Relaxed crystal structures

LuCrO3 (Pnma), relaxed in r2SCAN+U:
{"group": "Pnma", "cell": {"a": 5.501, "b": 7.485, "c": 5.167}, "sites": [["Lu", "4c", 0.0716, 0.25, 0.4789], ["Cr", "4a", 0, 0, 0], ["O", "4c", 0.4566, 0.25, 0.6185], ["O", "8d", 0.1953, 0.5597, 0.6893]]}

CrWO4 (I41md), relaxed in r2SCAN+U:
{"group": "I4_1md", "cell": {"a": 6.439, "c": 6.188}, "sites": [["Cr", "4a", 0, 0, 0], ["W", "4a", 0, 0, 0.5135], ["O", "8b", 0, 0.3078, 0.0025], ["O", "8b", 0, 0.2986, 0.4963]]}

CrMoO4 (I41md), relaxed in r2SCAN+U:
{"group": "I4_1md", "cell": {"a": 6.423, "c": 6.167}, "sites": [["Cr", "4a", 0, 0, 0], ["Mo", "4a", 0, 0, 0.515], ["O", "8b", 0, 0.3071, 0.0023], ["O", "8b", 0, 0.2962, 0.4897]]}

FeCrO3 (R3c), relaxed in r2SCAN+U:
{"group": "R3c", "cell": {"a": 5.027, "c": 13.593}, "sites": [["Fe", "6a", 0, 0, 0.355], ["Cr", "6a", 0, 0, 0.1503], ["O", "18b", 0.2998, -0.0083, 0.2463]]}

CuCr2O4 (I41/amd), relaxed in r2SCAN+U:
{"group": "I4_1/amd", "origin": 2, "cell": {"a": 6.034, "c": 7.817}, "sites": [["Cu", "4a", 0, 0.75, 0.125], ["Cr", "8d", 0, 0, 0.5], ["O", "16h", 0, 0.4643, 0.2483]]}

MnCrWO6 (P42nm), relaxed in r2SCAN+U:
{"group": "P4_2nm", "cell": {"a": 4.64, "c": 8.839}, "sites": [["W", "2a", 0, 0, 0], ["Mn", "2a", 0, 0, 0.3365], ["Cr", "2a", 0, 0, 0.6686], ["O", "4c", 0.2994, 0.2994, 1.0014], ["O", "4c", 0.3119, 0.3119, 0.3408], ["O", "4c", 0.3059, 0.3059, 0.6646]]}

CrVWO6 (P42nm), relaxed in r2SCAN+U:
{"group": "P4_2nm", "cell": {"a": 4.605, "c": 8.93}, "sites": [["W", "2a", 0, 0, 0], ["V", "2a", 0, 0, 0.3318], ["Cr", "2a", 0, 0, 0.6624], ["O", "4c", 0.2955, 0.2955, 0.9981], ["O", "4c", 0.3053, 0.3053, 0.3354], ["O", "4c", 0.3018, 0.3018, 0.6552]]}

CrVMoO6 (P42nm), relaxed in r2SCAN+U:
{"group": "P4_2nm", "cell": {"a": 4.512, "c": 9.12}, "sites": [["Mo", "2a", 0, 0, 0], ["V", "2a", 0, 0, 0.3294], ["Cr", "2a", 0, 0, 0.665], ["O", "4c", 0.3008, 0.3008, 0.997], ["O", "4c", 0.2968, 0.2968, 0.3306], ["O", "4c", 0.3055, 0.3055, 0.6671]]}

CrAsO4 (I41md), relaxed in PBE+U:
{"group": "I4_1md", "cell": {"a": 6.369, "c": 5.913}, "sites": [["Cr", "4a", 0, 0, 0], ["As", "4a", 0, 0, 0.5173], ["O", "8b", 0, 0.3098, 0.9926], ["O", "8b", 0, 0.311, 0.5228]]}

FeCrWO6 (P-421m), relaxed in PBE+U:
{"group": "P-42_1m", "cell": {"a": 4.656, "c": 9.042}, "sites": [["W", "2c", 0, 0.5, 0.7518], ["Cr", "2c", 0, 0.5, 0.0839], ["Fe", "2c", 0, 0.5, 0.413], ["O", "4e", 0.2964, 0.7964, 0.7538], ["O", "4e", 0.3051, 0.8051, 0.089], ["O", "4e", 0.3065, 0.8065, 0.4077]]}

MnCrAsO6 (P42nm), relaxed in PBE+U:
{"group": "P4_2nm", "cell": {"a": 4.476, "c": 8.785}, "sites": [["As", "2a", 0, 0, 0], ["Mn", "2a", 0, 0, 0.3358], ["Cr", "2a", 0, 0, 0.6656], ["O", "4c", 0.2975, 0.2975, 0.9965], ["O", "4c", 0.3067, 0.3067, 0.3415], ["O", "4c", 0.3141, 0.3141, 0.6627]]}

MnCrAsO6 (P-421m), relaxed in PBE+U:
{"group": "P-42_1m", "cell": {"a": 4.505, "c": 8.821}, "sites": [["As", "2c", 0, 0.5, 0.7499], ["Cr", "2c", 0, 0.5, 0.084], ["Mn", "2c", 0, 0.5, 0.4156], ["O", "4e", 0.2977, 0.7977, 0.7488], ["O", "4e", 0.3101, 0.8101, 0.0913], ["O", "4e", 0.3126, 0.8126, 0.4112]]}

MnCrAsO6 (P-421m), relaxed in r2SCAN+U:
{"group": "P-42_1m", "cell": {"a": 4.426, "c": 8.662}, "sites": [["As", "2c", 0, 0.5, 0.7506], ["Cr", "2c", 0, 0.5, 0.0855], ["Mn", "2c", 0, 0.5, 0.4145], ["O", "4e", 0.2967, 0.7967, 0.7415], ["O", "4e", 0.3113, 0.8113, 0.0949], ["O", "4e", 0.309, 0.809, 0.4146]]}
